Relaxed crystal structures

NiTaWO6 (P42nm), relaxed in r2SCAN:
{"group": "P4_2nm", "cell": {"a": 4.659, "c": 9.12}, "sites": [["Ni", "2a", 0, 0, 0], ["Ta", "2a", 0, 0, 0.3384], ["W", "2a", 0, 0, 0.6631], ["O", "4c", 0.3009, 0.3009, -0.002], ["O", "4c", 0.2986, 0.2986, 0.3241], ["O", "4c", 0.2903, 0.2903, 0.6721]]}

Ni8Ti7TaO24 (R3), relaxed in r2SCAN:
{"group": "R3", "cell": {"a": 10.09, "c": 13.797}, "sites": [["Ni", "3a", 0, 0, 0.353], ["Ni", "9b", 0.5002, -0.0018, 0.3475], ["Ni", "3a", 0, 0, 0.651], ["Ni", "9b", 0.501, 0.0015, 0.6484], ["Ta", "3a", 0, 0, 0.1456], ["Ti", "9b", 0.5021, 0.0038, 0.143], ["Ti", "3a", 0, 0, 0.855], ["Ti", "9b", 0.504, 0.0102, 0.8544], ["O", "9b", 0.8409, 0.9903, 0.2449], ["O", "9b", 0.3427, 0.9932, 0.2458], ["O", "9b", 0.8432, 0.4932, 0.2457], ["O", "9b", 0.3435, 0.495, 0.2471], ["O", "9b", 0.1565, 0.0061, 0.7518], ["O", "9b", 0.6574, 0.0082, 0.752], ["O", "9b", 0.1566, 0.5051, 0.7501], ["O", "9b", 0.6571, 0.507, 0.753]]}

Ni4Mn4Ti7TaO24 (R3), relaxed in r2SCAN:
{"group": "R3", "cell": {"a": 10.189, "c": 14.029}, "sites": [["Mn", "3a", 0, 0, 0.361], ["Mn", "9b", 0.5001, -0.0028, 0.3538], ["Ni", "3a", 0, 0, 0.6489], ["Ni", "9b", 0.501, 0.0011, 0.646], ["Ta", "3a", 0, 0, 0.1471], ["Ti", "9b", 0.5019, 0.0036, 0.1445], ["Ti", "3a", 0, 0, 0.8541], ["Ti", "9b", 0.5036, 0.0097, 0.8526], ["O", "9b", 0.8406, 0.9913, 0.2417], ["O", "9b", 0.3412, 0.9932, 0.2425], ["O", "9b", 0.8422, 0.4934, 0.2424], ["O", "9b", 0.3424, 0.4959, 0.2433], ["O", "9b", 0.157, 0.0128, 0.7512], ["O", "9b", 0.6584, 0.0148, 0.7513], ["O", "9b", 0.1574, 0.5123, 0.7488], ["O", "9b", 0.6572, 0.5141, 0.752]]}

Ni8Al15SiO32 (Cmm2), relaxed in r2SCAN:
{"group": "Cmm2", "cell": {"a": 11.188, "b": 11.493, "c": 8.06}, "sites": [["Si", "2a", 0, 0, 0.011], ["Al", "2b", 0, 0.5, 0.0072], ["Al", "4c", 0.25, 0.25, 0.5083], ["Al", "4d", 0.2494, 0, 0.2405], ["Al", "4e", 0, 0.2501, 0.7409], ["Ni", "4d", 0.3741, 0, 0.6241], ["Ni", "4d", 0.1242, 0, 0.626], ["Ni", "8f", 0.125, 0.25, 0.1243], ["Al", "4e", 0, 0.3748, 0.3738], ["Al", "4e", 0, 0.124, 0.3771], ["Al", "8f", 0.2504, 0.1269, 0.8757], ["O", "4d", 0.1222, 0, 0.8898], ["O", "4e", 0, 0.1155, 0.132], ["O", "4d", 0.3648, 0, 0.8783], ["O", "4e", 0, 0.3765, 0.14], ["O", "8f", 0.1169, 0.2487, 0.3779], ["O", "8f", 0.2495, 0.1266, 0.6429], ["O", "4d", 0.1165, 0, 0.368], ["O", "4d", 0.3822, 0, 0.3705], ["O", "8f", 0.2491, 0.123, 0.1075], ["O", "8f", 0.1324, 0.2499, 0.8705], ["O", "4e", 0, 0.1271, 0.6089], ["O", "4e", 0, 0.3741, 0.6081]]}

Ni4Mn3ScTi8O24 (R3), relaxed in r2SCAN:
{"group": "R3", "cell": {"a": 10.152, "c": 14.005}, "sites": [["Sc", "3a", 0, 0, 0.3524], ["Mn", "9b", 0.4998, -0.001, 0.3557], ["Ni", "3a", 0, 0, 0.648], ["Ni", "9b", 0.4994, -0.0014, 0.647], ["Ti", "3a", 0, 0, 0.141], ["Ti", "9b", 0.5025, 0.0028, 0.1467], ["Ti", "3a", 0, 0, 0.8529], ["Ti", "9b", 0.5009, 0.0015, 0.8535], ["O", "9b", 0.8436, 0.993, 0.2444], ["O", "9b", 0.3409, 0.9931, 0.2423], ["O", "9b", 0.842, 0.4934, 0.2428], ["O", "9b", 0.3408, 0.4932, 0.2438], ["O", "9b", 0.1581, 0.0142, 0.7515], ["O", "9b", 0.6577, 0.014, 0.7522], ["O", "9b", 0.1574, 0.5137, 0.7506], ["O", "9b", 0.6579, 0.5106, 0.7516]]}

Mg3Ni4ScTi8O24 (R-3), relaxed in r2SCAN:
{"group": "R-3", "cell": {"a": 10.093, "c": 27.834}, "sites": [["Ni", "6c", 0, 0, 0.0741], ["Ni", "18f", 0.5012, 0.0019, 0.0741], ["Sc", "6c", 0, 0, 0.4257], ["Mg", "18f", 0.5001, 0.0004, 0.4261], ["Ti", "6c", 0, 0, 0.1769], ["Ti", "18f", 0.5047, 1.005, 0.1768], ["Ti", "6c", 0, 0, 0.3196], ["Ti", "18f", 0.4992, 1.0019, 0.3222], ["O", "18f", 0.8427, 0.9911, 0.1265], ["O", "18f", 0.3422, 0.9907, 0.1265], ["O", "18f", 0.8425, 0.4914, 0.1268], ["O", "18f", 0.3407, 0.4895, 0.1267], ["O", "18f", 0.8434, 0.9929, 0.6273], ["O", "18f", 0.3424, 0.9917, 0.6266], ["O", "18f", 0.8434, 0.4921, 0.6262], ["O", "18f", 0.3426, 0.492, 0.6269]]}

Mg3Ni4ScTi8O24 (R3), relaxed in r2SCAN:
{"group": "R3", "cell": {"a": 10.097, "c": 13.907}, "sites": [["Sc", "3a", 0, 0, 0.353], ["Mg", "9b", 0.4995, -0.0012, 0.3534], ["Ni", "3a", 0, 0, 0.6498], ["Ni", "9b", 0.4993, -0.0023, 0.6489], ["Ti", "3a", 0, 0, 0.1399], ["Ti", "9b", 0.5049, 0.0049, 0.1465], ["Ti", "3a", 0, 0, 0.8546], ["Ti", "9b", 0.4996, 0.002, 0.8557], ["O", "9b", 0.8433, 0.9928, 0.2455], ["O", "9b", 0.3422, 0.9923, 0.2463], ["O", "9b", 0.8433, 0.492, 0.2458], ["O", "9b", 0.3416, 0.4921, 0.2462], ["O", "9b", 0.157, 0.0091, 0.7528], ["O", "9b", 0.6578, 0.0102, 0.7527], ["O", "9b", 0.1578, 0.5091, 0.7517], ["O", "9b", 0.6581, 0.5106, 0.7537]]}
